Relaxed crystal structures

MgHf6N3S6 (P-31m), relaxed in r2SCAN:
{"group": "P-31m", "cell": {"a": 5.884, "c": 8.964}, "sites": [["Mg", "1b", 0, 0, 0.5], ["Hf", "6k", 0.3349, 0, 0.1354], ["S", "6k", 0.6668, 0, 0.316], ["N", "1a", 0, 0, 0], ["N", "2c", "1/3", "2/3", 0]]}

MgHf12N6S12 (P-31m), relaxed in r2SCAN:
{"group": "P-31m", "cell": {"a": 6.189, "c": 15.927}, "sites": [["Mg", "1b", 0, 0, 0.5], ["Hf", "6k", 0.3358, 0, 0.0803], ["N", "6k", 0.669, 0, 0.0563], ["S", "2e", 0, 0, 0.2061], ["S", "4h", "1/3", "2/3", 0.2031], ["Hf", "6k", 0.3448, 0, 0.3041], ["S", "6k", 0.6735, 0, 0.3983]]}

MgHf12N6S12 (P-31m), no spin, relaxed in r2SCAN:
{"group": "P-31m", "cell": {"a": 6.189, "c": 16.023}, "sites": [["Mg", "1b", 0, 0, 0.5], ["Hf", "6k", 0.3365, 0, 0.0796], ["N", "6k", 0.6692, 0, 0.0543], ["S", "2e", 0, 0, 0.2074], ["S", "4h", "1/3", "2/3", 0.2015], ["Hf", "6k", 0.6413, 0, 0.307], ["S", "6k", 0.3202, 0, 0.3985]]}

MgHf4N2S4 (P2/m), relaxed in r2SCAN:
{"group": "P2/m", "cell": {"a": 5.89, "b": 3.424, "c": 8.914, "beta": 90.54}, "sites": [["Mg", "1c", 0, 0, 0.5], ["N", "1a", 0, 0, 0], ["N", "1e", 0.5, 0.5, 0], ["Hf", "2m", 0.3375, 0, 0.1329], ["Hf", "2n", 0.8334, 0.5, 0.1312], ["S", "2m", 0.6717, 0, 0.315], ["S", "2n", 0.1711, 0.5, 0.3201]]}

MgHf8N8Cl8 (R-3), relaxed in r2SCAN:
{"group": "R-3", "cell": {"a": 6.245, "c": 42.902}, "sites": [["Mg", "3a", 0, 0, 0], ["Hf", "6c", 0, 0, 0.2701], ["Hf", "18f", 0.0138, 0.314, 0.1955], ["N", "6c", "-1/3", "1/3", 0.1077], ["N", "18f", 0.0195, 0.3084, 0.146], ["Cl", "6c", 0, 0, 0.4291], ["Cl", "18f", 0.348, 0.3354, 0.3684]]}

MgHf14N14Cl14 (R-3), relaxed in r2SCAN:
{"group": "R-3", "cell": {"a": 9.52, "c": 28.601}, "sites": [["Mg", "3a", 0, 0, 0], ["Hf", "6c", 0, 0, 0.2118], ["Hf", "18f", 0.1514, 0.4288, 0.2104], ["Hf", "18f", 0.8564, 0.5713, 0.21], ["N", "6c", 0, 0, 0.1362], ["N", "18f", 0.1473, 0.4222, 0.1358], ["N", "18f", 0.8593, 0.5722, 0.1355], ["Cl", "6c", 0, 0, 0.392], ["Cl", "18f", 0.1408, 0.4259, 0.3918], ["Cl", "18f", 0.8503, 0.561, 0.3863]]}

MgHf6N3S6 (Cmc21), no spin, relaxed in r2SCAN:
{"group": "Cmc2_1", "cell": {"a": 10.14, "b": 5.854, "c": 18.075}, "sites": [["S", "4a", 0, 0.3335, 0], ["S", "8b", 0.3333, 0.3335, 0.0001], ["Hf", "4a", 0, 0.0001, 0.0899], ["Hf", "8b", 0.3333, 0.0002, 0.0899], ["N", "4a", 0, 0.333, 0.1648], ["N", "8b", 0.3331, 0.3337, 0.1648], ["Hf", "4a", 0, 0.6665, 0.2262], ["Hf", "8b", 0.3335, 0.6669, 0.2264], ["S", "4a", 0, -0.0001, 0.3169], ["S", "8b", 0.3333, 0.0003, 0.3168], ["Mg", "4a", 0, 0.3334, 0.4093]]}

MgHf12N6S12 (C2/m), no spin, relaxed in r2SCAN:
{"group": "C2/m", "cell": {"a": 6.127, "b": 10.609, "c": 16.282, "beta": 97.22}, "sites": [["Mg", "2d", 0.5, 0, 0.5], ["N", "4i", 0.3515, 0, 0.0546], ["N", "8j", 0.3517, 0.3333, 0.0549], ["Hf", "4i", 0.6939, 0, 0.0822], ["Hf", "8j", 0.6942, 0.3334, 0.0821], ["S", "4i", 0.0688, 0, 0.202], ["S", "8j", 0.0667, 0.334, 0.202], ["Hf", "4i", 0.7739, 0, 0.3048], ["Hf", "8j", 0.7657, 0.3307, 0.3048], ["S", "4i", 0.1379, 0, 0.3995], ["S", "8j", 0.1308, 0.3357, 0.3995]]}

MgHf18N12S15 (Cm), relaxed in r2SCAN:
{"group": "Cm", "cell": {"a": 6.153, "b": 10.66, "c": 22.659, "beta": 95.19}, "sites": [["Mg", "2a", 0.4995, 0, 0.4981], ["S", "2a", 0, 0, 0.0001], ["S", "4b", 0, 0.3333, 0.0001], ["Hf", "2a", 0.3613, 0, 0.0842], ["Hf", "4b", 0.3613, 0.3333, 0.0843], ["N", "2a", 0.7014, 0, 0.104], ["N", "4b", 0.7013, 0.3333, 0.1041], ["N", "2a", 0.3938, 0, 0.1816], ["N", "4b", 0.3938, 0.3333, 0.1818], ["Hf", "2a", 0.7334, 0, 0.2008], ["Hf", "4b", 0.7336, 0.3334, 0.2008], ["S", "2a", 0.0967, 0, 0.2869], ["S", "4b", 0.095, 0.3339, 0.2869], ["Hf", "2a", 0.7923, 0, 0.3604], ["Hf", "4b", 0.784, 0.3306, 0.3604], ["S", "2a", 0.1472, 0, 0.4282], ["S", "4b", 0.1403, 0.3356, 0.4282], ["Hf", "2a", 0.3053, 0, 0.916], ["Hf", "4b", 0.3052, 0.3334, 0.916], ["N", "2a", 0.632, 0, 0.8962], ["N", "4b", 0.632, 0.3333, 0.8961], ["N", "2a", 0.273, 0, 0.8185], ["N", "4b", 0.2726, 0.3334, 0.8185], ["Hf", "2a", 0.5998, 0, 0.7995], ["Hf", "4b", 0.5998, 0.3333, 0.7995], ["S", "2a", 0.9062, 0, 0.7133], ["S", "4b", 0.9034, 0.3324, 0.7133], ["Hf", "2a", 0.5474, 0, 0.6415], ["Hf", "4b", 0.5458, 0.3332, 0.6383], ["S", "2a", 0.8539, 0, 0.5719], ["S", "4b", 0.8592, 0.3353, 0.572]]}

MgHf6N3S6 (P-31m), relaxed in OFR2:
{"group": "P-31m", "cell": {"a": 5.85, "c": 8.898}, "sites": [["Mg", "1b", 0, 0, 0.5], ["Hf", "6k", 0.3343, 0, 0.136], ["S", "6k", 0.6657, 0, 0.3185], ["N", "1a", 0, 0, 0], ["N", "2c", "1/3", "2/3", 0]]}

Hf9N4S8 (P-3m1), relaxed in OFR2:
{"group": "P-3m1", "cell": {"a": 6.779, "c": 8.68}, "sites": [["Hf", "1b", 0, 0, 0.5], ["N", "1a", 0, 0, 0], ["N", "3e", 0.5, 0, 0], ["Hf", "2d", "2/3", "1/3", 0.1346], ["Hf", "6i", 0.1678, 0.8322, 0.1371], ["S", "2d", "1/3", "2/3", 0.3209], ["S", "6i", 0.8297, 0.1703, 0.3278]]}

Sc4HfN5 (I4/mmm), relaxed in r2SCAN:
{"group": "I4/mmm", "cell": {"a": 3.183, "c": 22.489}, "sites": [["Hf", "2a", 0, 0, 0], ["N", "4e", 0, 0, 0.0984], ["Sc", "4e", 0, 0, 0.2008], ["N", "4e", 0, 0, 0.3002], ["Sc", "4e", 0, 0, 0.3975], ["N", "2b", 0, 0, 0.5]]}

MgTi3N4 (Pm-3m), relaxed in OFR2:
{"group": "Pm-3m", "cell": {"a": 4.22}, "sites": [["Mg", "1a", 0, 0, 0], ["Ti", "3c", 0, 0.5, 0.5], ["N", "1b", 0.5, 0.5, 0.5], ["N", "3d", 0.5, 0, 0]]}

Mg2Zr3N5 (C2/m), relaxed in OFR2:
{"group": "I2/m", "cell": {"a": 7.167, "b": 4.485, "c": 7.088, "beta": 89.69}, "sites": [["Zr", "2a", 0, 0, 0], ["Zr", "4i", 0.2002, 0, 0.4069], ["Mg", "4i", 0.3968, 0, 0.8015], ["N", "2b", 0, 0.5, 0], ["N", "4i", 0.7028, 0, 0.8977], ["N", "4i", 0.9047, 0, 0.3016]]}

Lu5MgHf2N8 (C2/m), relaxed in OFR2:
{"group": "I2/m", "cell": {"a": 6.545, "b": 6.529, "c": 9.223, "beta": 89.95}, "sites": [["Mg", "2a", 0, 0, 0], ["Lu", "2b", 0, 0.5, 0], ["Lu", "2d", 0.5, 0, 0], ["Lu", "2c", 0.5, 0.5, 0], ["Lu", "4f", 0.25, 0.25, 0.75], ["Hf", "4e", 0.25, 0.25, 0.25], ["N", "4i", 0.011, 0, 0.2492], ["N", "4i", 0.4902, 0, 0.25], ["N", "8j", 0.2497, 0.2497, 0.0067]]}

Mg2Sc3Hf3N8 (C2/m), relaxed in r2SCAN:
{"group": "I2/m", "cell": {"a": 6.335, "b": 6.354, "c": 8.983, "beta": 89.94}, "sites": [["Sc", "2a", 0, 0, 0], ["Hf", "2b", 0, 0.5, 0], ["Sc", "2d", 0.5, 0, 0], ["Sc", "2c", 0.5, 0.5, 0], ["Mg", "4f", 0.25, 0.25, 0.75], ["Hf", "4e", 0.25, 0.25, 0.25], ["N", "4i", 0.0089, 0, 0.25], ["N", "4i", 0.4935, 0, 0.2525], ["N", "8j", 0.2476, 0.2525, 0.0037]]}
